Relaxed structures from a DFT study of an adlayer of OH on Si-terminated HfSi(210) (axes b < c < a)

They can include metastable forms and reference structures, such as a clean host or a free molecule. Learned potentials proposed many of the starting structures, and made any amorphous part.

A slab (H14Hf24O14Si24), relaxed in rev-vdW-DF2 with the first 20 atoms held:
76
Lattice="11.48 0 0 -4.7718 9.3161 0 0 0 22.5" pbc="T T F"
Si 0.788 1.233 6
Si 4.815 4.577 6
Si -1.598 5.891 6
Si 2.429 9.235 6
Hf 9.566 1.217 6.156
Hf 3.223 2.393 6.156
Hf 7.18 5.875 6.156
Hf 0.837 7.051 6.156
Hf 6.514 2.595 6.669
Hf 0.172 3.771 6.669
Hf 4.129 7.253 6.669
Hf -2.214 8.428 6.669
Si 4.923 0.411 6.825
Si 8.95 3.754 6.825
Si 2.537 5.069 6.825
Si 6.564 8.412 6.825
Si 2.329 3.303 8.543
Si 7.395 4.618 8.543
Si -0.057 7.961 8.543
Si 5.009 9.276 8.543
Hf 0.75 1.105 8.693
Hf 4.685 4.643 8.719
Hf -1.659 5.776 8.69
Hf 2.316 9.293 8.749
Hf 9.183 2.431 9.108
Hf 1.641 6.01 9.202
Hf 6.806 7.122 9.208
Hf 4.068 1.329 9.292
Si 6.525 2.49 9.392
Si 0.034 3.797 9.371
Si 4.117 7.152 9.368
Si -2.314 8.499 9.363
Si 4.994 3.403 10.986
Si -2.509 6.885 11.044
Si 2.625 7.857 11.009
Si -0.104 2.057 11.082
Si -0.318 5.606 11.131
Hf 4.984 9.24 11.206
Hf 2.081 3.648 11.428
Hf 7.554 4.612 11.396
Hf -0.067 8.267 11.372
Hf 1.77 0.285 11.826
Si 9.253 2.631 11.824
Hf 6.921 1.25 11.911
Hf 4.501 5.996 11.953
Si 6.877 7.554 12.14
Si 3.954 1.856 12.195
O 2.843 5.037 12.768
O 6.028 4.835 12.915
O -1.45 8.572 13.016
O 1.076 9.036 13.007
O 8.661 0.172 13.051
O 8.62 5.129 13.244
H 6.103 3.987 13.44
O 0.891 3.502 13.477
Hf -0.857 4.525 13.514
H -1.659 7.841 13.63
H 5.219 0.023 13.703
H 9.081 0.797 13.679
O 6.876 2.373 13.73
H 1 2.5 13.725
O 9.539 2.683 13.719
H 2.587 5.093 13.705
H 8.116 5.87 13.704
O 1.367 1.026 13.776
O 4.494 6.889 13.791
O 7.164 7.234 13.825
H 4.128 7.804 13.785
O 4.134 1.792 13.894
H 8.577 2.733 14.032
H 3.26 1.494 14.249
H 6.255 6.996 14.175
H 0.909 0.403 14.368
H 6.214 2.047 14.372
O -0.561 6.025 14.738
H 0.124 6.397 15.31

A slab (H16Hf24O16Si24), relaxed in rev-vdW-DF2 with the first 20 atoms held:
80
Lattice="11.48 0 0 -4.7718 9.3161 0 0 0 22.5" pbc="T T F"
Si 0.788 1.233 6
Si 4.815 4.577 6
Si -1.598 5.891 6
Si 2.429 9.235 6
Hf 9.566 1.217 6.156
Hf 3.223 2.393 6.156
Hf 7.18 5.875 6.156
Hf 0.837 7.051 6.156
Hf 6.514 2.595 6.669
Hf 0.172 3.771 6.669
Hf 4.129 7.253 6.669
Hf -2.214 8.428 6.669
Si 4.923 0.411 6.825
Si 8.95 3.754 6.825
Si 2.537 5.069 6.825
Si 6.564 8.412 6.825
Si 2.329 3.303 8.543
Si 7.395 4.618 8.543
Si -0.057 7.961 8.543
Si 5.009 9.276 8.543
Hf 0.716 1.117 8.715
Hf 4.696 4.62 8.691
Hf -1.634 5.778 8.699
Hf 2.313 9.249 8.767
Hf 9.179 2.481 9.155
Hf 6.809 7.142 9.16
Hf 4.024 1.339 9.28
Si 0.062 3.844 9.319
Hf 1.664 5.989 9.251
Si 6.529 2.448 9.379
Si 4.144 7.126 9.376
Si -2.332 8.523 9.354
Si -2.554 6.825 10.943
Si -0.239 2.206 10.952
Si 5.052 3.344 10.968
Si 2.62 7.745 11.03
Hf 2.202 3.378 11.241
Hf 7.483 4.522 11.354
Hf -0.168 8.117 11.433
Hf 5.019 9.132 11.362
Hf -0.838 4.821 11.724
Hf 1.55 0.271 11.808
Hf 6.885 1.077 11.884
Hf 4.537 5.848 11.901
Si 4.187 1.541 12.028
Si 9.154 2.547 12.018
Si 6.898 7.181 12.02
O 11.237 0.183 13.036
O -0.15 6.472 12.953
O -1.672 8.729 13.039
O 1.069 8.867 13.02
O 8.492 0.111 13.093
O 1.606 2.076 13.051
O 3.035 4.464 13.063
O 6.065 4.672 13.116
O 8.932 4.942 13.069
Si 1.386 5.314 13.23
H -0.428 1.019 13.529
H 2.463 2.007 13.598
H -2.818 5.762 13.551
H 1.529 8.191 13.584
H 3.507 0.036 13.697
O 4.014 1.845 13.651
O 9.679 2.344 13.674
H 3.474 3.794 13.662
H -0.664 6.759 13.74
O 7.364 7.011 13.686
H 4.306 7.751 13.743
H 8.818 0.749 13.773
H 6.512 3.066 13.765
H 6.372 5.325 13.789
O 4.427 6.776 13.752
O 6.543 2.079 13.897
H 0.653 3.31 13.897
H 5.554 1.885 14.073
O 0.356 4.25 14.053
H 9.622 3.196 14.152
O 1.952 6.497 14.23
H 2.97 6.538 14.243
H 7.037 7.767 14.211

A slab (H16Hf24O16Si24), relaxed in rev-vdW-DF2 with the first 20 atoms held:
80
Lattice="11.48 0 0 -4.7718 9.3161 0 0 0 22.5" pbc="T T F"
Si 0.788 1.233 6
Si 4.815 4.577 6
Si -1.598 5.891 6
Si 2.429 9.235 6
Hf 9.566 1.217 6.156
Hf 3.223 2.393 6.156
Hf 7.18 5.875 6.156
Hf 0.837 7.051 6.156
Hf 6.514 2.595 6.669
Hf 0.172 3.771 6.669
Hf 4.129 7.253 6.669
Hf -2.214 8.428 6.669
Si 4.923 0.411 6.825
Si 8.95 3.754 6.825
Si 2.537 5.069 6.825
Si 6.564 8.412 6.825
Si 2.329 3.303 8.543
Si 7.395 4.618 8.543
Si -0.057 7.961 8.543
Si 5.009 9.276 8.543
Hf 0.748 1.103 8.692
Hf 4.692 4.642 8.668
Hf -1.635 5.765 8.697
Hf 2.298 9.256 8.751
Hf 4.029 1.349 9.195
Hf 9.166 2.484 9.22
Hf 1.662 5.984 9.217
Hf 6.806 7.153 9.164
Si 0.059 3.856 9.323
Si 6.517 2.454 9.383
Si 4.125 7.135 9.369
Si -2.313 8.51 9.365
Si -0.122 2.191 10.925
Si 4.971 3.376 10.93
Si -2.543 6.751 10.943
Si 2.58 7.731 11.021
Hf 2.252 3.414 11.249
Hf 5.062 9.141 11.338
Hf -0.207 8.153 11.496
Hf 7.428 4.399 11.595
Hf 1.615 0.303 11.776
Hf 6.886 1.052 11.788
Hf -0.819 4.833 11.77
Hf 4.532 5.897 11.871
Si 4.166 1.541 11.972
Si 9.389 2.494 12
Si 6.94 7.144 11.995
O 11.274 0.138 13.03
O -0.107 6.514 12.987
O 8.47 0.135 13.054
O 1.652 2.093 13.099
O 7.166 2.693 13.06
O 3.047 4.534 13.08
O 1.018 9.039 13.119
O 5.909 4.829 13.213
O 8.962 4.883 13.196
Si 1.431 5.389 13.211
O -1.761 8.679 13.151
H -0.367 0.964 13.543
H -2.321 7.972 13.55
H 6.446 3.112 13.591
H 1.532 8.358 13.621
H 8.816 0.791 13.71
O 4.215 1.876 13.674
H 2.434 1.993 13.7
O 9.752 2.303 13.682
H -2.795 5.688 13.684
O 4.438 6.909 13.707
O 7.443 7.094 13.685
H 4.225 7.87 13.659
H 3.536 4.047 13.786
H -0.514 6.769 13.842
H 0.687 3.361 13.876
H 6.183 5.483 13.894
O 0.38 4.302 14
H 4.563 1.07 14.115
H 9.506 3.138 14.136
H 6.942 7.799 14.149
H 2.991 6.623 14.247
O 1.976 6.548 14.259

A slab (H16Hf24O16Si24), relaxed in rev-vdW-DF2 with the first 20 atoms held:
80
Lattice="11.48 0 0 -4.7718 9.3161 0 0 0 22.5" pbc="T T F"
Si 0.788 1.233 6
Si 4.815 4.577 6
Si -1.598 5.891 6
Si 2.429 9.235 6
Hf 9.566 1.217 6.156
Hf 3.223 2.393 6.156
Hf 7.18 5.875 6.156
Hf 0.837 7.051 6.156
Hf 6.514 2.595 6.669
Hf 0.172 3.771 6.669
Hf 4.129 7.253 6.669
Hf -2.214 8.428 6.669
Si 4.923 0.411 6.825
Si 8.95 3.754 6.825
Si 2.537 5.069 6.825
Si 6.564 8.412 6.825
Si 2.329 3.303 8.543
Si 7.395 4.618 8.543
Si -0.057 7.961 8.543
Si 5.009 9.276 8.543
Hf 0.742 1.103 8.688
Hf 4.692 4.648 8.664
Hf -1.635 5.77 8.708
Hf 2.298 9.261 8.743
Hf 4.028 1.341 9.207
Hf 9.167 2.481 9.222
Hf 1.662 5.98 9.216
Hf 6.804 7.154 9.17
Si 0.058 3.849 9.322
Si 6.514 2.461 9.377
Si 4.121 7.138 9.364
Si -2.32 8.515 9.363
Si -0.114 2.185 10.933
Si 4.971 3.389 10.924
Si -2.546 6.784 10.956
Si 2.574 7.741 11.011
Hf 2.253 3.416 11.265
Hf 5.049 9.142 11.332
Hf -0.173 8.161 11.456
Hf 7.434 4.411 11.562
Hf 1.602 0.278 11.809
Hf 6.892 1.068 11.773
Hf -0.821 4.837 11.752
Hf 4.503 5.897 11.86
Si 4.167 1.562 11.964
Si 9.387 2.504 11.999
Si 6.915 7.143 12.006
O 8.467 0.15 13.048
O 11.273 0.139 13.038
O -0.129 6.52 12.958
O 1.644 2.075 13.146
O 7.164 2.705 13.054
O 3.023 4.542 13.091
O -1.717 8.652 13.111
O 1.019 9.058 13.129
O 5.896 4.825 13.195
O -2.524 4.928 13.161
Si 1.394 5.396 13.234
H -0.37 0.967 13.549
H 6.473 3.223 13.545
H -2.798 5.76 13.616
H 1.535 8.367 13.619
H 8.814 0.804 13.705
O 4.204 1.827 13.695
O 9.748 2.315 13.683
H -0.67 6.794 13.733
O 4.385 6.903 13.689
O 7.33 7.015 13.687
H 4.207 7.87 13.652
H 2.396 2.016 13.778
H 3.536 4.084 13.799
H -1.326 9.225 13.8
H 0.658 3.369 13.899
H 6.191 5.503 13.851
O 0.353 4.309 14.027
H 4.936 1.286 14.069
H 9.514 3.152 14.139
H 7.037 7.834 14.136
H 2.963 6.637 14.238
O 1.945 6.56 14.269

A slab (H16Hf24O16Si24), relaxed in rev-vdW-DF2 with the first 20 atoms held:
80
Lattice="11.48 0 0 -4.7718 9.3161 0 0 0 22.5" pbc="T T F"
Si 0.788 1.233 6
Si 4.815 4.577 6
Si -1.598 5.891 6
Si 2.429 9.235 6
Hf 9.566 1.217 6.156
Hf 3.223 2.393 6.156
Hf 7.18 5.875 6.156
Hf 0.837 7.051 6.156
Hf 6.514 2.595 6.669
Hf 0.172 3.771 6.669
Hf 4.129 7.253 6.669
Hf -2.214 8.428 6.669
Si 4.923 0.411 6.825
Si 8.95 3.754 6.825
Si 2.537 5.069 6.825
Si 6.564 8.412 6.825
Si 2.329 3.303 8.543
Si 7.395 4.618 8.543
Si -0.057 7.961 8.543
Si 5.009 9.276 8.543
Hf 0.724 1.144 8.733
Hf 4.7 4.584 8.726
Hf -1.662 5.802 8.733
Hf 2.314 9.242 8.726
Hf 4.052 1.347 9.197
Hf 9.198 2.498 9.197
Hf 1.666 6.005 9.197
Hf 6.813 7.156 9.197
Si 6.55 2.421 9.358
Si 0.048 3.905 9.358
Si 4.164 7.079 9.358
Si -2.338 8.563 9.358
Si -0.173 2.248 10.964
Si 5.068 3.208 10.958
Si -2.559 6.906 10.964
Si 2.682 7.866 10.958
Hf 2.302 3.447 11.329
Hf 7.49 4.522 11.333
Hf -0.085 8.105 11.329
Hf 5.104 9.18 11.332
Hf 1.594 0.323 11.936
Hf 6.929 1.108 11.921
Hf -0.792 4.981 11.936
Hf 4.543 5.767 11.921
Si 4.147 1.397 12.083
Si 9.294 2.56 12.079
Si 1.761 6.055 12.083
Si 6.908 7.218 12.079
O 8.482 0.1 12.978
O 11.175 0.245 13.002
O 1.68 2.178 12.983
O 3.368 4.283 13.001
O 6.097 4.759 12.979
O 8.789 4.903 13.003
O -0.706 6.836 12.983
O 0.981 8.94 13
H 1.02 2.744 13.487
H 6.171 3.89 13.479
H -1.365 7.402 13.488
H 3.786 8.546 13.478
H 10.784 0.953 13.583
H 3.716 3.553 13.581
H 8.398 5.612 13.583
H 1.33 8.21 13.581
O 4.2 1.801 13.745
O 6.76 2.284 13.678
O 9.64 2.366 13.744
O 0.051 4.159 13.696
O 1.813 6.459 13.745
O 4.373 6.943 13.678
O 7.254 7.025 13.743
O -2.336 8.818 13.697
H 5.154 1.859 14.036
H -1.238 3.105 14.041
H 2.767 6.516 14.037
H -3.623 7.764 14.041
H 7.557 2.239 14.245
H 5.171 6.899 14.245
H 2.863 0.174 14.266
H 0.48 4.831 14.265

A slab (H17Hf24O17Si24), relaxed in rev-vdW-DF2 with the first 20 atoms held:
82
Lattice="11.48 0 0 -4.7718 9.3161 0 0 0 22.5" pbc="T T F"
Si 0.788 1.233 6
Si 4.815 4.577 6
Si -1.598 5.891 6
Si 2.429 9.235 6
Hf 9.566 1.217 6.156
Hf 3.223 2.393 6.156
Hf 7.18 5.875 6.156
Hf 0.837 7.051 6.156
Hf 6.514 2.595 6.669
Hf 0.172 3.771 6.669
Hf 4.129 7.253 6.669
Hf -2.214 8.428 6.669
Si 4.923 0.411 6.825
Si 8.95 3.754 6.825
Si 2.537 5.069 6.825
Si 6.564 8.412 6.825
Si 2.329 3.303 8.543
Si 7.395 4.618 8.543
Si -0.057 7.961 8.543
Si 5.009 9.276 8.543
Hf 0.742 1.109 8.706
Hf 4.693 4.633 8.671
Hf -1.635 5.766 8.689
Hf 2.301 9.237 8.756
Hf 4.021 1.333 9.228
Hf 1.657 5.982 9.215
Hf 6.801 7.156 9.165
Hf 9.161 2.486 9.253
Si 0.061 3.841 9.313
Si 6.512 2.448 9.383
Si 4.133 7.132 9.363
Si -2.319 8.508 9.363
Si -0.155 2.206 10.938
Si 4.965 3.343 10.913
Si -2.562 6.77 10.931
Si 2.613 7.691 11.025
Hf 2.212 3.41 11.289
Hf 5.042 9.158 11.319
Hf 7.415 4.449 11.437
Hf -0.229 8.079 11.505
Hf -0.83 4.829 11.704
Hf 1.609 0.299 11.768
Hf 6.88 0.984 11.836
Hf 4.558 5.866 11.886
Si 6.93 7.17 12.006
Si 4.229 1.528 12.06
Si 9.265 2.527 12.07
O 7.646 2.676 12.704
O 11.275 0.155 12.964
O -0.139 6.416 13.04
O 8.522 0.126 13.106
O 1.654 2.062 13.078
O 3.107 4.513 13.07
O 5.953 4.697 13.095
O -2.497 4.912 13.077
O -1.732 8.7 13.102
O 1.104 8.889 13.05
Si 1.425 5.245 13.357
H -0.329 0.977 13.5
H 3.58 3.838 13.638
H -2.82 5.701 13.572
H -2.281 8.058 13.61
H 1.57 8.158 13.556
H 8.942 0.753 13.739
H 2.397 1.975 13.727
O 4.114 2.026 13.7
O 9.967 2.364 13.671
O 7.485 7.076 13.675
H 4.356 7.82 13.7
O 4.57 6.86 13.753
H 6.251 5.207 13.875
H -0.61 6.651 13.866
O 2.035 6.586 14.137
H 9.687 3.128 14.215
H 3.045 6.597 14.192
H 4.943 1.99 14.266
H 0.683 3.371 14.259
H 6.745 7.346 14.26
H 6.933 2.578 14.387
O 0.711 4.313 14.543
O 6.358 2.26 15.128
H 6.766 1.437 15.447

A slab (H17Hf24O17Si24), relaxed in rev-vdW-DF2 with the first 20 atoms held:
82
Lattice="11.48 0 0 -4.7718 9.3161 0 0 0 22.5" pbc="T T F"
Si 0.788 1.233 6
Si 4.815 4.577 6
Si -1.598 5.891 6
Si 2.429 9.235 6
Hf 9.566 1.217 6.156
Hf 3.223 2.393 6.156
Hf 7.18 5.875 6.156
Hf 0.837 7.051 6.156
Hf 6.514 2.595 6.669
Hf 0.172 3.771 6.669
Hf 4.129 7.253 6.669
Hf -2.214 8.428 6.669
Si 4.923 0.411 6.825
Si 8.95 3.754 6.825
Si 2.537 5.069 6.825
Si 6.564 8.412 6.825
Si 2.329 3.303 8.543
Si 7.395 4.618 8.543
Si -0.057 7.961 8.543
Si 5.009 9.276 8.543
Hf 0.729 1.119 8.68
Hf 4.7 4.622 8.706
Hf -1.646 5.78 8.71
Hf 2.309 9.214 8.809
Hf 6.779 7.144 9.132
Hf 4.012 1.305 9.294
Hf 9.158 2.492 9.268
Si 0.064 3.856 9.326
Hf 1.671 5.996 9.264
Si -2.353 8.499 9.318
Si 6.504 2.436 9.414
Si 4.136 7.134 9.37
Si -0.145 2.171 10.923
Si -2.633 6.823 10.927
Si 4.985 3.309 10.97
Si 2.584 7.69 11.167
Hf 2.243 3.347 11.285
Hf -0.204 7.991 11.277
Hf 5.03 9.159 11.325
Hf 7.407 4.528 11.406
Hf 1.544 0.244 11.712
Hf -0.773 4.888 11.726
Hf 4.469 5.804 11.876
Hf 6.849 0.965 11.97
Si 6.806 7.173 11.973
Si 4.191 1.397 12.097
Si 9.351 2.577 12.058
O 1.531 8.307 12.46
O 7.667 2.798 12.747
O -1.411 9.126 12.925
O 1.647 2.005 13.023
O -0.441 6.625 12.952
O 8.595 0.095 13.133
O 11.308 0.129 13.062
O 3.1 4.414 13.148
O 5.976 4.808 13.127
O -2.509 4.957 13.071
H -0.294 1.001 13.507
H -1.199 6.799 13.539
H 3.627 3.61 13.569
Si 1.425 4.809 13.621
H -2.821 5.757 13.557
O 7.366 7.067 13.645
H 2.385 1.96 13.681
O 4.079 2.146 13.688
O 9.962 2.381 13.696
H 7.375 2.815 13.695
H 4.116 7.843 13.727
H 8.999 0.712 13.784
H 6.307 5.437 13.808
H 1.418 7.038 13.832
O 4.236 6.86 13.879
H -1.273 9.081 13.891
O 6.32 1.264 14.106
H 5.001 1.862 14.116
H 7.042 7.883 14.084
H 9.768 3.186 14.217
H 3.343 6.579 14.262
O 1.758 6.276 14.362
H 6.474 0.477 14.654
H 0.741 3.007 14.656
O 1.027 3.894 14.948

A slab (H17Hf24O17Si24), relaxed in rev-vdW-DF2 with the first 20 atoms held:
82
Lattice="11.48 0 0 -4.7718 9.3161 0 0 0 22.5" pbc="T T F"
Si 0.788 1.233 6
Si 4.815 4.577 6
Si -1.598 5.891 6
Si 2.429 9.235 6
Hf 9.566 1.217 6.156
Hf 3.223 2.393 6.156
Hf 7.18 5.875 6.156
Hf 0.837 7.051 6.156
Hf 6.514 2.595 6.669
Hf 0.172 3.771 6.669
Hf 4.129 7.253 6.669
Hf -2.214 8.428 6.669
Si 4.923 0.411 6.825
Si 8.95 3.754 6.825
Si 2.537 5.069 6.825
Si 6.564 8.412 6.825
Si 2.329 3.303 8.543
Si 7.395 4.618 8.543
Si -0.057 7.961 8.543
Si 5.009 9.276 8.543
Hf 0.696 1.142 8.731
Hf 4.691 4.65 8.69
Hf -1.64 5.761 8.684
Hf 2.299 9.3 8.738
Hf 4.033 1.374 9.182
Hf 9.195 2.48 9.22
Hf 1.636 6.003 9.228
Hf 6.778 7.114 9.232
Si 4.09 7.184 9.349
Si 6.5 2.493 9.377
Si 0.064 3.828 9.366
Si -2.332 8.545 9.373
Si -2.507 6.848 10.904
Si 4.978 3.318 10.988
Si 2.564 7.807 11.024
Si -0.134 2.143 11.162
Hf 2.204 3.596 11.247
Hf 7.413 4.56 11.292
Hf -0.148 8.054 11.304
Si 3.765 1.38 11.744
Hf -0.821 4.859 11.7
Hf 4.616 5.945 11.718
Hf 6.617 1.173 11.892
Hf 4.886 9.117 11.875
Si 9.066 2.552 11.982
Si 7.157 7.621 12.059
O -1.691 9.166 12.686
O 2.769 2.251 12.885
O 3.11 4.88 13.002
O 8.877 5.022 12.952
O -0.244 6.529 13.047
O 6.028 4.836 13.07
O 0.727 9.063 13.091
O 8.058 0.339 13.239
O 4.649 7.375 13.306
Si 1.381 5.526 13.364
H -2.968 5.835 13.408
H -1.042 9.112 13.444
Hf 1.254 0.879 13.506
H 3.437 4.178 13.605
H 1.319 8.396 13.562
O 10.707 0.467 13.727
O 9.401 2.64 13.7
H 6.079 3.3 13.707
H 6.463 5.467 13.696
O 7.341 6.962 13.717
H -0.783 6.732 13.84
O 6.262 2.324 13.908
O 2.022 6.973 13.945
H 3 7.119 13.882
H 8.286 0.97 13.953
H 9.15 3.544 13.993
H 5.373 7.355 13.966
H 10.271 1.275 14.109
H -3.65 7.619 14.313
H 5.483 1.945 14.353
H 0.733 3.815 14.748
O 0.922 4.79 14.77
O 0.891 2.139 15.03
O -2.871 8.867 14.952
H 1.56 2.311 15.713
H -3.254 9.02 15.832

A slab (H17Hf24O17Si24), relaxed in rev-vdW-DF2 with the first 20 atoms held:
82
Lattice="11.48 0 0 -4.7718 9.3161 0 0 0 22.5" pbc="T T F"
Si 0.788 1.233 6
Si 4.815 4.577 6
Si -1.598 5.891 6
Si 2.429 9.235 6
Hf 9.566 1.217 6.156
Hf 3.223 2.393 6.156
Hf 7.18 5.875 6.156
Hf 0.837 7.051 6.156
Hf 6.514 2.595 6.669
Hf 0.172 3.771 6.669
Hf 4.129 7.253 6.669
Hf -2.214 8.428 6.669
Si 4.923 0.411 6.825
Si 8.95 3.754 6.825
Si 2.537 5.069 6.825
Si 6.564 8.412 6.825
Si 2.329 3.303 8.543
Si 7.395 4.618 8.543
Si -0.057 7.961 8.543
Si 5.009 9.276 8.543
Hf 4.691 4.624 8.685
Hf -1.652 5.808 8.716
Hf 0.7 1.148 8.767
Hf 2.309 9.256 8.758
Hf 9.219 2.465 9.238
Hf 1.652 6.009 9.215
Hf 6.789 7.123 9.152
Hf 4.035 1.333 9.28
Si 0.073 3.87 9.302
Si 6.528 2.474 9.373
Si 4.129 7.129 9.35
Si -2.36 8.548 9.394
Si -0.19 2.234 11.05
Si 5.009 3.357 10.959
Si -2.613 6.883 10.97
Si 2.614 7.749 11.014
Hf 2.16 3.471 11.314
Hf 7.377 4.619 11.317
Hf 4.922 9.162 11.261
Hf -0.159 8.066 11.365
Hf -0.868 4.851 11.652
Hf 6.861 1.09 11.849
Si 8.974 2.68 11.934
Hf 4.522 5.906 11.892
Si 4.173 1.543 12.013
Si 6.854 7.324 12.156
Hf 1.632 0.294 12.287
O -0.399 1.03 12.489
O 1.178 8.773 12.868
O -2.565 5.026 12.983
O -0.166 6.4 12.975
O 8.534 0.177 13.072
O 1.685 2.315 13.142
O 3.061 4.611 13.063
O 6.018 4.692 13.101
O -1.463 8.554 13.052
H -0.738 1.585 13.269
Si 1.314 5.339 13.372
H -2.945 5.815 13.487
H 1.561 8.081 13.508
O 9.558 2.545 13.609
O 4.036 1.701 13.653
H 2.556 2.184 13.662
H 6.476 3.045 13.746
H 3.536 4.048 13.721
H -0.759 6.796 13.657
O 4.42 6.823 13.747
H -1.058 9.155 13.733
H 8.795 0.826 13.762
H 6.336 5.337 13.784
O 7.321 6.871 13.772
H 4.384 7.802 13.762
O 6.518 2.059 13.875
H 9.478 3.422 14.042
H 5.527 1.843 14.053
O 1.947 6.658 14.161
H 2.972 6.667 14.176
H 0.801 3.424 14.267
H -3.923 7.738 14.256
O -3.53 9.253 14.304
O 0.612 4.361 14.521
H 0.673 0.543 14.804

A slab (H17Hf24O17Si24), relaxed in rev-vdW-DF2 with the first 20 atoms held:
82
Lattice="11.48 0 0 -4.7718 9.3161 0 0 0 22.5" pbc="T T F"
Si 0.788 1.233 6
Si 4.815 4.577 6
Si -1.598 5.891 6
Si 2.429 9.235 6
Hf 9.566 1.217 6.156
Hf 3.223 2.393 6.156
Hf 7.18 5.875 6.156
Hf 0.837 7.051 6.156
Hf 6.514 2.595 6.669
Hf 0.172 3.771 6.669
Hf 4.129 7.253 6.669
Hf -2.214 8.428 6.669
Si 4.923 0.411 6.825
Si 8.95 3.754 6.825
Si 2.537 5.069 6.825
Si 6.564 8.412 6.825
Si 2.329 3.303 8.543
Si 7.395 4.618 8.543
Si -0.057 7.961 8.543
Si 5.009 9.276 8.543
Hf 0.694 1.144 8.723
Hf 4.687 4.656 8.692
Hf -1.638 5.758 8.685
Hf 2.295 9.298 8.724
Hf 4.04 1.395 9.097
Hf 9.201 2.487 9.213
Hf 6.776 7.114 9.228
Hf 1.648 6.009 9.251
Si 6.521 2.484 9.38
Si 0.069 3.821 9.361
Si 4.091 7.193 9.372
Si -2.338 8.558 9.38
Si -2.489 6.857 10.907
Si 5.016 3.316 10.97
Si 2.519 7.837 11.032
Si -0.125 2.131 11.148
Hf 2.225 3.533 11.242
Hf 7.436 4.558 11.294
Hf -0.202 8.137 11.46
Si 3.93 1.414 11.648
Hf -0.805 4.827 11.688
Hf 4.594 5.927 11.718
Hf 4.921 9.079 11.902
Hf 6.679 1.149 11.959
Si 9.084 2.526 11.979
Si 7.124 7.518 12.07
O 2.732 1.984 12.723
O -2.551 4.986 12.945
O 3.126 4.718 13.036
O -0.153 6.472 13.026
O 6.023 4.797 13.072
O -1.772 8.754 13.246
O 0.822 9.002 13.241
O 8.118 0.292 13.297
Si 1.46 5.474 13.302
O 4.745 7.359 13.255
H -2.945 5.784 13.426
H -2.082 7.885 13.568
O 10.764 0.55 13.715
Hf 1.332 0.732 13.662
O 9.407 2.632 13.703
H 6.15 3.33 13.706
H 3.537 4.162 13.731
H 6.412 5.486 13.677
O 7.463 6.853 13.678
H 3.876 7.373 13.746
H 1.715 7.702 13.823
H 0.023 9.202 13.775
O 6.332 2.35 13.932
H -0.606 6.569 13.891
O 2.205 6.838 13.93
H 8.371 0.918 14.006
H 10.337 1.416 13.989
H 9.23 3.563 13.969
H 7.551 7.538 14.43
H 5.59 2.024 14.471
O 0.793 4.704 14.605
H 0.993 3.736 14.763
O 1.356 2.188 15.054
O -3.45 8.744 15.275
H -4.205 8.874 15.874
H 1.158 2.008 15.985
